Relaxed structures from a DFT study of an O vacancy holding one H in amorphous In-Ga-Zn oxide (In:Ga:Zn = 1:2:1)

They can include metastable forms and reference structures, such as a clean host or a free molecule. Learned potentials proposed many of the starting structures, and made any amorphous part.

A periodic cell (Ga36HIn18O98Zn18, charge -1), relaxed in r2SCAN:
171
Lattice="13.0226 0 0 0 13.0226 0 0 0 13.0226" pbc="T T T"
Ga 3.935 2.641 0.002
Ga 1.419 8.098 0
O 10.933 0.002 0.175
Zn 6.997 1.424 0.23
O 0.83 12.126 0.216
O 6.518 9.19 0.438
Zn 9.112 6.903 0.548
O 2.167 6.54 0.636
Ga 6.042 7.403 0.562
O 10.875 2.984 0.848
O 7.339 3.611 0.936
O 3.962 11.026 1.009
O 5.89 12.912 0.951
Ga 10.912 9.244 1.108
O 1.288 9.299 1.379
Zn 2.114 11.05 1.407
O 8.524 1.256 1.535
O 9.915 5.436 1.572
O 9.253 8.568 1.623
In 12.288 12.272 1.597
O 4.602 2.429 1.735
O 11.934 7.767 1.68
In 5.889 10.791 1.808
In 9.114 3.244 2.049
In 5.622 4.406 2.07
O 5.782 6.567 2.186
O 11.429 10.573 2.203
O 8 11.346 2.221
Zn 12.441 2.967 2.277
Ga 11.449 6.125 2.344
O 12.767 4.863 2.389
In 1.654 5.557 2.382
Zn 5.004 0.579 2.611
O 1.419 2.445 2.633
Ga 8.193 0.056 2.84
O 3.397 4.642 2.764
Zn 0.369 8.481 2.842
O 12.305 0.949 2.916
Ga 8.429 9.649 2.892
Ga 3.218 2.821 2.974
O 1.058 11.965 2.997
O 6.68 9.176 3.181
Ga 1.223 0.817 3.501
O 10.704 3.092 3.573
Ga 5.62 7.76 3.631
O 5.112 11.682 3.603
O 6.73 0.766 3.787
O 3.41 1.133 3.796
O 8.076 3.919 3.82
O 1.163 6.963 3.825
O 3.978 8.573 3.781
O 9.649 0.096 4.037
O 5.285 3.639 4.036
Ga 10.986 1.369 4.204
O 11.078 6.436 4.198
O 9.46 9.734 4.409
Zn 3.796 10.483 4.364
Ga 0.359 10.882 4.419
O 12.556 9.182 4.487
Zn 10.747 8.362 4.63
In 9.697 4.84 4.753
In 6.841 2.611 4.994
O 5.909 6.62 5.035
O 1.976 10.257 5.055
Ga 5.933 12.449 5.127
Ga 4.943 5.04 5.195
In 2.686 7.676 5.181
O 1.226 0.839 5.328
Zn 12.956 6.108 5.377
In 9.741 11.549 5.391
O 12.146 11.738 5.475
O 0.649 4.282 5.563
O 3.29 5.619 5.636
O 7.516 11.691 5.734
O 11.607 1.345 5.915
In 3.273 0.863 5.963
O 4.101 11.924 6.024
O 8.872 6.297 6.092
O 5.619 1.036 6.173
Zn 12.254 3.179 6.242
O 10.375 3.738 6.312
Ga 12.922 0.109 6.493
Ga 2.207 4.371 6.515
O 1.103 7.333 6.536
Zn 12.874 8.876 6.456
O 8.061 2.012 6.571
O 6.029 4.344 6.565
Zn 7.042 6.104 6.625
O 3.751 8.869 6.582
O 3.287 2.857 6.662
O 10.873 8.559 6.785
O 11.797 5.997 7.069
In 2.629 10.709 7.114
Ga 10.204 6.799 7.257
Ga 9.434 2.83 7.52
Zn 7.273 10.901 7.478
O 10.144 11.494 7.459
O 1.522 12.564 7.489
Ga 6.906 0.971 7.603
Zn 4.874 3.285 7.764
O 0.875 9.7 7.834
Ga 4.919 8.425 7.889
O 8.401 9.378 7.932
O 12.519 3.191 8.137
O 6.359 7.261 8.097
Ga 10.185 9.742 8.063
O 1.968 5.181 8.186
O 5.692 10.079 8.241
O 12.261 0.186 8.41
O 7.417 12.531 8.53
In 1.625 7.883 8.57
O 9.56 1.419 8.716
In 12.85 5.165 8.688
Ga 10.433 12.86 8.733
O 6.033 2.029 8.798
O 8.986 3.96 8.922
O 9.226 6.831 8.908
Ga 7.773 8.027 8.966
O 3.639 7.893 9.115
O 3.051 10.934 9.205
Ga 0.799 12.339 9.168
O 4.096 3.577 9.59
O 10.82 9.287 9.711
Ga 4.807 10.847 9.653
In 12.761 2.164 9.83
Ga 2.609 4.599 9.848
O 0.328 6.93 9.831
Ga 9.576 5.332 9.995
O 11.36 5.353 10.151
O 0.443 10.999 10.345
O 1.095 0.691 10.44
Ga 5.501 2.717 10.415
O 0.997 3.837 10.393
O 10.371 12.073 10.368
Zn 7.112 12.724 10.415
In 8.898 2.561 10.528
O 5.255 12.327 10.604
O 8.001 8.552 10.752
O 5.168 9.392 10.842
Zn 11.706 10.731 10.796
O 6.973 3.685 10.863
O 3.095 6.001 10.916
O 10.988 2.199 10.982
Ga 3.866 7.877 10.962
Ga 9.825 8.728 11.154
Ga 12.229 6.603 11.318
In 2.304 10.853 11.319
O 8.154 0.913 11.614
O 2.329 8.761 11.554
O 9.158 4.563 11.676
Ga 6.776 9.637 11.706
O 7.644 11.227 11.671
O 5.276 1.821 12.005
O 10.449 7.233 11.976
In 9.373 12.152 12.213
Ga 1.306 0.636 12.316
H 12.982 7.933 12.265
Zn 0.778 3.925 12.355
Ga 7.121 4.644 12.407
O 10.512 10.03 12.395
O 4.579 7.234 12.544
In 4.358 12.542 12.51
O 12.52 5.321 12.626
Ga 11.369 1.698 12.688
Ga 3.539 5.605 12.674
O 0.169 2.023 12.767
Zn 10.747 4.645 12.797
O 7.415 6.435 12.813
O 2.634 3.929 12.882
O 2.949 1.034 12.971
O 5.137 4.593 12.992

A periodic cell (Ga36HIn18O98Zn18, charge -1), relaxed in HSE06:
171
Lattice="13.0226 0 0 0 13.0226 0 0 0 13.0226" pbc="T T T"
O 10.905 0.012 0.176
Zn 6.987 1.38 0.211
O 0.802 12.151 0.235
O 6.495 9.203 0.434
O 2.181 6.531 0.635
Zn 9.115 6.902 0.551
Ga 6.034 7.412 0.562
O 10.864 2.98 0.859
O 5.86 12.897 0.943
O 7.345 3.675 0.977
Ga 10.907 9.24 1.092
O 3.951 11.023 1.052
O 1.29 9.279 1.368
Zn 2.087 11.04 1.389
O 8.485 1.282 1.55
O 9.931 5.442 1.571
O 9.244 8.585 1.604
In 12.258 12.267 1.591
O 4.579 2.43 1.722
O 11.919 7.77 1.691
In 5.876 10.791 1.826
In 9.108 3.252 2.062
In 5.592 4.41 2.057
O 5.749 6.575 2.181
O 11.409 10.573 2.176
O 7.975 11.355 2.245
Zn 12.425 2.983 2.298
O 12.79 4.882 2.381
In 1.669 5.586 2.389
Ga 11.456 6.125 2.354
Zn 5.005 0.583 2.617
O 1.383 2.39 2.615
Ga 8.181 0.066 2.843
O 3.363 4.603 2.783
Zn 0.366 8.478 2.839
O 12.277 0.915 2.918
Ga 3.167 2.789 2.928
Ga 8.424 9.655 2.881
O 1.033 11.948 2.997
O 6.679 9.168 3.167
Ga 1.169 0.786 3.501
O 10.725 3.085 3.573
Ga 5.619 7.76 3.631
O 5.115 11.678 3.623
O 6.726 0.771 3.794
O 3.422 1.15 3.794
O 1.185 6.974 3.83
O 3.982 8.568 3.815
O 8.134 3.891 3.859
O 5.347 3.683 4.018
O 9.63 0.103 4.051
Ga 10.977 1.363 4.207
O 11.075 6.43 4.201
O 9.457 9.741 4.396
Zn 3.8 10.478 4.397
Ga 0.361 10.887 4.435
O 12.564 9.187 4.487
Zn 10.753 8.374 4.636
In 9.719 4.836 4.78
In 6.85 2.614 4.988
O 5.915 6.63 5.035
O 1.972 10.28 5.079
Ga 5.932 12.457 5.132
Ga 4.961 5.046 5.192
In 2.702 7.663 5.202
O 1.237 0.801 5.32
Zn 12.972 6.1 5.382
In 9.704 11.547 5.384
O 12.141 11.731 5.48
O 0.654 4.276 5.575
O 3.302 5.61 5.631
O 7.506 11.687 5.737
In 3.278 0.872 5.934
O 11.633 1.345 5.897
O 4.093 11.944 6.037
O 8.883 6.284 6.106
O 5.623 1.041 6.169
Zn 12.258 3.17 6.267
O 10.377 3.722 6.328
Ga 12.922 0.096 6.489
Ga 2.218 4.363 6.51
O 1.116 7.328 6.54
Zn 12.888 8.872 6.456
O 8.041 2.029 6.583
O 6.022 4.352 6.57
Zn 7.041 6.113 6.627
O 3.742 8.873 6.597
O 3.284 2.845 6.663
O 10.874 8.558 6.786
O 11.797 6 7.068
In 2.621 10.722 7.125
Ga 10.209 6.802 7.263
O 10.123 11.494 7.443
Ga 9.414 2.834 7.531
Zn 7.274 10.906 7.489
O 1.506 12.555 7.5
Ga 6.89 0.984 7.607
Zn 4.87 3.287 7.765
O 0.89 9.683 7.839
Ga 4.918 8.434 7.896
O 8.4 9.376 7.937
Ga 10.178 9.745 8.05
O 6.362 7.275 8.101
O 12.55 3.198 8.156
O 1.973 5.166 8.18
O 5.692 10.082 8.243
O 12.245 0.189 8.386
O 7.395 12.544 8.529
In 1.636 7.885 8.569
O 9.554 1.421 8.719
In 12.862 5.176 8.67
Ga 10.43 12.867 8.712
O 6.025 2.035 8.808
O 8.987 3.956 8.938
O 9.227 6.825 8.91
Ga 7.779 8.025 8.971
O 3.64 7.884 9.115
O 3.074 10.914 9.198
Ga 0.765 12.374 9.167
O 4.112 3.602 9.595
O 10.812 9.282 9.692
Ga 4.819 10.837 9.662
Ga 2.616 4.606 9.842
O 0.341 6.928 9.819
In 12.759 2.204 9.859
Ga 9.588 5.33 9.998
O 11.371 5.359 10.121
O 0.448 11.023 10.334
O 10.397 12.067 10.34
O 1.062 0.708 10.438
Ga 5.516 2.749 10.418
O 1.015 3.843 10.398
Zn 7.102 12.72 10.419
In 8.904 2.57 10.539
O 5.26 12.294 10.646
O 8.014 8.552 10.752
O 5.193 9.375 10.832
Zn 11.716 10.703 10.77
O 6.992 3.696 10.884
O 3.101 6.002 10.913
O 10.985 2.199 10.991
Ga 3.873 7.878 10.959
Ga 9.836 8.718 11.142
Ga 12.237 6.587 11.302
In 2.307 10.844 11.278
O 2.337 8.759 11.548
O 8.168 0.911 11.602
O 9.174 4.569 11.673
Ga 6.79 9.638 11.709
O 7.679 11.215 11.656
O 5.294 1.845 11.999
O 10.467 7.231 11.962
In 9.398 12.153 12.158
Ga 1.293 0.633 12.31
H 12.993 7.925 12.263
Zn 0.799 3.925 12.355
Ga 7.12 4.659 12.428
O 10.529 10.017 12.374
O 4.582 7.233 12.535
In 4.319 12.488 12.525
O 12.525 5.311 12.604
Ga 11.365 1.703 12.697
O 0.161 2.025 12.747
Ga 3.55 5.602 12.663
Zn 10.752 4.647 12.812
O 7.414 6.452 12.818
O 2.951 1.023 12.923
O 2.657 3.922 12.873
Ga 3.937 2.619 13.007
O 5.147 4.611 12.995
Ga 1.436 8.088 13.012

A periodic cell (Ga36In18O99Zn18), relaxed in r2SCAN:
171
Lattice="13.0226 0 0 0 13.0226 0 0 0 13.0226" pbc="T T T"
O 11.061 12.915 0.035
Zn 7.139 1.506 0.243
Ga 1.512 8.01 0.3
O 6.535 9.12 0.398
Ga 6.087 7.328 0.533
Ga 11.186 8.898 0.65
O 10.948 2.95 0.735
O 2.223 6.4 0.724
Zn 9.108 6.828 0.655
O 4.114 11.083 0.728
O 7.377 3.502 0.916
O 6.078 12.987 1.002
Zn 2.357 10.939 1.403
In 12.395 12.063 1.433
O 8.697 1.195 1.506
O 9.465 8.505 1.54
O 9.96 5.333 1.587
O 12.107 7.514 1.623
O 4.579 2.378 1.712
O 1.6 9.214 1.669
In 6.008 10.772 1.702
O 11.801 10.206 1.797
In 9.226 3.201 2.027
In 5.619 4.352 2.053
O 8.102 11.303 2.109
Zn 12.438 2.822 2.248
O 5.831 6.499 2.156
O 12.777 4.709 2.39
Ga 11.498 6.001 2.397
In 1.625 5.478 2.479
Zn 5.049 0.596 2.597
O 1.38 2.29 2.605
Ga 8.566 9.573 2.715
Ga 8.223 0.013 2.773
O 3.368 4.529 2.774
Zn 0.223 8.527 2.825
O 12.31 0.646 2.88
Ga 3.164 2.725 2.938
O 1.187 11.875 2.902
O 6.793 9.13 3.066
O 5.123 11.656 3.424
Ga 1.19 0.692 3.496
O 10.784 2.87 3.493
Ga 5.723 7.732 3.581
O 4.072 8.507 3.707
O 6.778 0.712 3.78
O 3.474 1.115 3.817
O 8.154 3.873 3.784
O 1.082 6.94 3.799
O 5.355 3.673 4.031
Zn 3.865 10.4 4.119
O 9.593 12.989 4.087
Ga 11.009 1.176 4.176
O 11.056 6.42 4.22
O 9.447 9.725 4.327
Ga 0.524 10.814 4.355
O 12.52 9.234 4.466
Zn 10.762 8.391 4.665
In 9.641 4.901 4.785
In 6.87 2.601 4.943
O 2.121 10.074 4.9
O 5.965 6.603 4.992
In 2.601 7.72 5.043
Ga 5.807 12.451 5.04
Ga 4.926 5.072 5.177
O 1.281 0.745 5.322
Zn 12.877 6.153 5.447
In 9.246 11.455 5.429
O 0.591 4.313 5.573
O 3.249 5.652 5.575
O 12.639 11.424 5.813
O 7.2 11.518 5.793
O 4.095 11.914 5.826
O 11.71 1.197 5.857
In 3.283 0.9 5.993
O 5.559 1.049 6.115
Zn 12.254 3.093 6.202
O 10.366 3.627 6.172
O 8.835 6.31 6.151
O 0.931 7.522 6.412
Ga 2.163 4.428 6.487
Zn 12.842 9.277 6.531
Ga 0.035 0.022 6.564
O 7.992 2.041 6.582
O 5.963 4.421 6.601
Zn 6.981 6.159 6.646
O 3.688 8.686 6.568
O 3.214 2.903 6.695
O 10.765 8.627 6.799
In 2.78 10.648 6.912
O 11.727 5.988 7.151
Ga 10.175 6.853 7.305
O 10.097 11.515 7.337
Ga 9.436 2.841 7.466
Ga 6.795 1.022 7.58
Zn 6.793 10.923 7.612
O 1.854 12.556 7.556
Zn 4.801 3.385 7.768
O 1.148 9.767 7.905
Ga 4.772 8.447 7.974
O 8.114 9.506 7.994
Ga 9.936 9.798 8.012
O 12.386 3.219 8.127
O 6.238 7.352 8.12
O 1.916 5.3 8.161
O 4.992 10.334 8.208
O 12.373 0.17 8.373
In 1.604 7.732 8.376
O 7.274 12.561 8.487
O 9.588 1.422 8.624
Ga 10.509 12.89 8.597
O 5.895 2.05 8.762
In 12.751 5.156 8.804
O 9.053 3.948 8.904
O 9.09 6.827 8.9
Ga 7.683 8.03 8.991
O 3.495 8 9.214
Ga 1.218 12.173 9.251
O 4.094 3.705 9.613
O 10.589 9.225 9.616
In 12.826 2.017 9.672
Ga 2.554 4.655 9.831
O 0.38 6.987 9.843
Ga 4.405 10.828 9.915
Ga 9.534 5.336 9.987
O 2.629 11.154 10.12
O 11.276 5.657 10.206
O 0.033 11.103 10.178
O 10.039 12.135 10.19
O 0.953 3.807 10.301
O 1.227 0.661 10.393
Ga 5.494 2.778 10.389
Zn 7.079 12.691 10.374
In 8.993 2.502 10.479
Zn 11.322 10.8 10.601
O 5.168 12.321 10.602
O 7.022 3.657 10.827
O 7.897 8.503 10.778
O 5.149 9.343 10.78
O 11.083 2.134 10.905
O 2.985 6.026 10.96
Ga 3.821 7.84 11.026
Ga 9.698 8.727 11.151
Ga 12.305 6.845 11.374
In 1.233 10.206 11.499
O 8.146 0.917 11.589
O 9.21 4.523 11.67
Ga 6.713 9.648 11.686
O 7.498 11.278 11.731
O 5.285 1.821 11.957
O 2.579 8.794 12.006
Ga 1.387 0.564 12.234
O 10.51 7.457 12.2
In 9.316 12.148 12.218
Zn 0.755 3.901 12.278
O 12.955 8.51 12.315
O 10.319 10.133 12.254
Ga 7.204 4.567 12.395
O 12.597 5.402 12.541
O 4.678 7.084 12.47
In 4.624 12.725 12.527
Ga 11.448 1.629 12.617
Zn 10.849 4.663 12.745
Ga 3.544 5.527 12.668
O 0.25 1.914 12.761
O 2.619 3.849 12.775
O 7.472 6.344 12.828
O 3.005 0.935 12.943
Ga 3.948 2.627 12.994
O 5.131 4.485 12.988
O 1.033 11.865 12.991

A periodic cell (Ga36HIn18O98Zn18, charge +1), relaxed in r2SCAN:
171
Lattice="13.0226 0 0 0 13.0226 0 0 0 13.0226" pbc="T T T"
O 0.916 12.074 0.175
O 10.992 12.92 0.192
Zn 7.086 1.541 0.309
O 6.442 9.179 0.447
O 2.282 6.554 0.465
Ga 5.979 7.399 0.56
Zn 2.257 10.763 0.75
O 4.103 11.073 0.667
Zn 9.043 6.838 0.753
O 10.909 2.912 0.982
O 7.3 3.574 1.006
Ga 10.786 9.146 1.027
O 1.268 9.206 1.075
O 6.014 12.998 1.062
O 8.644 1.237 1.539
O 11.865 7.647 1.537
In 12.39 12.145 1.591
O 4.514 2.445 1.739
O 9.906 5.364 1.727
O 9.188 8.539 1.727
In 5.935 10.832 1.79
In 5.491 4.438 2.106
In 1.655 5.555 2.11
O 11.616 10.355 2.08
In 9.108 3.231 2.15
O 5.579 6.622 2.184
O 8.05 11.34 2.241
Zn 12.427 2.946 2.397
Ga 11.481 6.082 2.4
O 1.368 2.298 2.648
Zn 0.184 8.683 2.556
Zn 5.084 0.695 2.676
O 12.821 4.841 2.684
Ga 8.257 0.055 2.848
O 3.281 4.592 2.836
O 12.216 0.888 2.945
Ga 3.119 2.767 3.001
Ga 8.431 9.651 2.993
O 0.95 11.922 3.094
O 6.662 9.219 3.208
O 1.19 7.056 3.439
Ga 1.045 0.728 3.569
Ga 5.552 7.831 3.641
O 5.199 11.796 3.578
O 10.696 3.074 3.688
O 3.996 8.819 3.726
O 6.84 0.854 3.81
O 3.532 1.182 3.878
O 8.098 3.978 3.88
O 9.642 0.067 4.108
O 5.301 3.726 4.082
Ga 10.962 1.336 4.275
O 11.179 6.435 4.267
Zn 3.818 10.716 4.338
O 12.68 9.106 4.389
O 9.537 9.73 4.444
Ga 0.278 10.825 4.489
Zn 10.898 8.416 4.723
In 9.738 4.875 4.774
Zn 0.145 5.918 4.849
In 2.343 8.152 4.78
O 5.84 6.688 5.049
O 1.995 10.28 5.038
In 6.872 2.705 5.061
Ga 6.113 12.531 5.083
Ga 4.92 5.093 5.267
O 1.215 0.801 5.39
O 0.67 4.148 5.529
In 9.789 11.522 5.46
O 12.087 11.727 5.527
O 7.574 11.656 5.764
In 3.299 0.78 5.941
O 11.591 1.358 5.997
O 3.317 5.531 5.993
O 4.05 11.859 6.039
O 8.892 6.312 6.137
O 1.112 7.134 6.139
O 5.743 0.999 6.22
Zn 12.252 3.182 6.325
O 10.47 3.965 6.429
Ga 2.21 4.098 6.476
Ga 12.883 0.079 6.555
O 8.167 2.154 6.619
O 6.052 4.365 6.6
Zn 7.051 6.147 6.59
O 3.592 8.574 6.623
O 3.329 2.682 6.763
O 10.771 8.583 6.848
Zn 12.729 8.164 7.038
In 2.572 10.639 7.085
O 11.905 6.325 7.435
Ga 10.163 6.786 7.354
Zn 7.232 10.955 7.537
O 10.155 11.515 7.535
O 1.413 12.431 7.532
Ga 7.068 1.03 7.624
Ga 9.56 2.954 7.6
In 2.527 6.905 7.663
Zn 4.938 3.227 7.779
Ga 5.01 8.524 7.814
O 0.905 9.449 7.762
O 6.427 7.358 8.031
O 8.347 9.475 8.109
O 5.502 10.258 8.135
O 1.952 4.88 8.195
Ga 10.149 9.774 8.152
O 12.328 3.287 8.256
O 12.22 0.231 8.518
O 7.516 12.575 8.569
O 9.573 1.501 8.767
O 6.18 2.074 8.83
Ga 10.357 12.891 8.789
In 12.856 5.196 8.895
O 9.241 6.866 9.034
Ga 7.784 8.029 9.047
O 9.282 4.07 9.066
O 3.833 7.814 9.078
O 2.871 10.789 9.205
Ga 0.796 12.332 9.258
O 1.06 7.11 9.387
O 4.12 3.429 9.635
Ga 4.628 10.876 9.664
In 12.649 2.077 9.828
In 1.367 9.29 9.751
O 10.83 9.29 9.788
Ga 2.585 4.32 9.919
H 1.673 6.724 10.076
Ga 9.787 5.452 10.171
O 0.288 10.951 10.337
Ga 5.605 2.707 10.445
O 0.882 3.792 10.431
O 11.569 5.843 10.403
O 10.221 12.133 10.434
Zn 7.059 12.754 10.41
O 1.096 0.687 10.456
O 5.113 12.399 10.52
In 8.944 2.626 10.59
O 2.939 5.901 10.776
O 7.966 8.568 10.836
O 5.192 9.477 10.791
O 7.027 3.748 10.901
Ga 3.982 7.987 10.907
Zn 11.557 10.853 10.917
O 10.996 2.225 11.123
Ga 9.793 8.73 11.205
O 2.388 8.762 11.473
O 8.114 0.972 11.631
Ga 6.754 9.687 11.744
O 9.243 4.616 11.759
O 7.463 11.353 11.801
Ga 12.231 6.788 11.948
O 5.366 1.838 12.053
Ga 1.321 0.59 12.314
O 4.724 7.1 12.293
O 10.382 7.375 12.284
In 9.267 12.222 12.318
Zn 0.709 3.831 12.401
O 10.341 10.103 12.422
Ga 7.079 4.637 12.487
Ga 3.551 5.572 12.501
In 4.642 12.723 12.51
O 3.023 0.982 12.781
Ga 11.391 1.63 12.808
O 0.192 1.95 12.835
O 2.617 3.889 12.769
Ga 1.25 7.953 12.75
O 12.502 5.21 12.943
Ga 3.933 2.635 13.007
O 5.097 4.549 12.992
Zn 10.723 4.546 12.95
O 7.39 6.387 12.96

A periodic cell (Ga36HIn18O98Zn18, charge +1), relaxed in HSE06:
171
Lattice="13.0226 0 0 0 13.0226 0 0 0 13.0226" pbc="T T T"
O 0.912 12.084 0.19
O 10.973 12.922 0.184
Zn 7.094 1.542 0.298
O 6.421 9.187 0.446
O 2.273 6.506 0.466
Ga 5.964 7.406 0.56
O 4.107 11.096 0.717
Zn 9.025 6.822 0.785
Zn 2.251 10.781 0.794
Ga 10.779 9.072 0.948
O 10.899 2.911 0.98
O 7.299 3.585 1.012
O 1.342 9.17 1.097
O 6.017 13 1.058
O 8.656 1.258 1.53
O 11.88 7.609 1.545
In 12.361 12.112 1.565
O 4.496 2.445 1.711
O 9.919 5.356 1.731
O 9.188 8.536 1.721
In 5.933 10.836 1.815
O 11.647 10.29 1.967
In 5.464 4.44 2.088
In 9.111 3.238 2.152
In 1.684 5.596 2.163
O 5.555 6.632 2.182
O 8.041 11.346 2.26
Zn 12.434 2.939 2.385
Ga 11.505 6.052 2.402
Zn 0.16 8.706 2.526
O 12.858 4.829 2.645
Zn 5.116 0.709 2.675
O 1.368 2.24 2.658
Ga 8.303 0.062 2.823
O 3.274 4.555 2.828
O 12.196 0.858 2.922
Ga 3.105 2.733 2.977
Ga 8.441 9.65 2.98
O 0.911 11.889 3.074
O 6.672 9.215 3.196
O 1.205 7.063 3.485
Ga 0.991 0.684 3.562
Ga 5.553 7.838 3.64
O 5.24 11.804 3.628
O 10.717 3.07 3.677
O 6.899 0.887 3.788
O 4.012 8.834 3.783
O 3.616 1.218 3.891
O 8.143 3.968 3.894
O 9.661 0.064 4.107
O 5.351 3.766 4.061
Ga 10.972 1.339 4.266
O 11.196 6.408 4.267
O 12.665 9.113 4.361
O 9.554 9.736 4.422
Zn 3.87 10.714 4.44
Ga 0.277 10.815 4.494
Zn 10.902 8.406 4.717
In 9.763 4.87 4.78
In 2.338 8.182 4.806
Zn 0.161 5.935 4.892
O 5.84 6.693 5.042
Ga 6.24 12.571 5.029
In 6.886 2.734 5.055
O 1.977 10.275 5.056
Ga 4.928 5.099 5.263
O 1.251 0.725 5.365
In 9.812 11.512 5.446
O 12.085 11.726 5.521
O 0.673 4.155 5.555
O 7.627 11.65 5.761
In 3.333 0.776 5.914
O 11.645 1.365 5.966
O 3.329 5.508 6.006
O 8.909 6.298 6.134
O 3.958 11.846 6.11
O 5.76 0.964 6.189
O 1.127 7.154 6.172
Zn 12.246 3.195 6.356
O 10.447 3.927 6.423
Ga 12.892 0.072 6.542
Ga 2.213 4.089 6.492
O 8.131 2.167 6.63
O 6.051 4.364 6.591
Zn 7.057 6.162 6.573
O 3.569 8.572 6.651
O 3.32 2.661 6.767
O 10.771 8.58 6.847
Zn 12.731 8.152 7.086
In 2.501 10.656 7.111
O 11.895 6.32 7.449
Ga 10.159 6.799 7.354
Zn 7.24 10.962 7.535
O 10.16 11.52 7.522
Ga 7.036 1.036 7.624
Ga 9.518 2.964 7.608
O 1.352 12.429 7.575
In 2.552 6.886 7.669
Zn 4.917 3.248 7.783
Ga 5.005 8.529 7.812
O 0.843 9.49 7.8
O 6.441 7.38 8.002
O 8.358 9.484 8.113
Ga 10.153 9.782 8.14
O 5.527 10.245 8.149
O 1.954 4.881 8.205
O 12.314 3.326 8.281
O 12.179 0.273 8.524
O 7.501 12.588 8.563
O 9.549 1.513 8.77
O 6.135 2.066 8.823
Ga 10.33 12.904 8.772
In 12.859 5.221 8.916
O 9.228 6.865 9.023
Ga 7.782 8.039 9.035
O 9.262 4.07 9.075
O 3.88 7.751 9.071
O 2.889 10.731 9.2
Ga 0.705 12.365 9.277
O 1.076 7.126 9.377
O 4.127 3.471 9.645
Ga 4.632 10.854 9.664
In 12.62 2.107 9.833
In 1.359 9.312 9.765
O 10.817 9.286 9.776
Ga 2.577 4.329 9.941
H 1.683 6.745 10.069
Ga 9.784 5.455 10.154
Ga 5.6 2.718 10.44
O 0.866 3.81 10.423
O 11.549 5.9 10.398
O 0.282 10.967 10.358
O 10.221 12.134 10.406
Zn 7.041 12.747 10.408
O 1.037 0.708 10.472
O 5.103 12.365 10.546
In 8.944 2.631 10.598
O 2.926 5.918 10.78
O 7.958 8.563 10.828
O 5.193 9.459 10.791
O 7.032 3.732 10.92
Ga 3.982 7.968 10.893
Zn 11.541 10.84 10.903
O 10.984 2.232 11.135
Ga 9.775 8.749 11.192
O 2.389 8.742 11.455
O 8.117 0.97 11.62
O 9.244 4.646 11.746
Ga 6.748 9.685 11.745
O 7.474 11.341 11.783
O 5.358 1.832 12.034
Ga 12.235 6.797 11.962
Ga 1.305 0.594 12.32
O 4.711 7.1 12.297
O 10.414 7.474 12.35
In 9.273 12.218 12.27
Zn 0.715 3.834 12.397
O 10.306 10.13 12.392
Ga 7.065 4.642 12.497
Ga 3.554 5.564 12.491
In 4.641 12.708 12.523
O 2.645 3.86 12.663
O 3.021 0.956 12.755
Ga 11.385 1.629 12.816
Ga 1.282 7.943 12.758
O 0.184 1.955 12.852
Zn 10.715 4.538 12.946
O 12.487 5.202 12.908
Ga 3.924 2.604 12.983
O 5.103 4.564 12.996
O 7.379 6.389 12.973
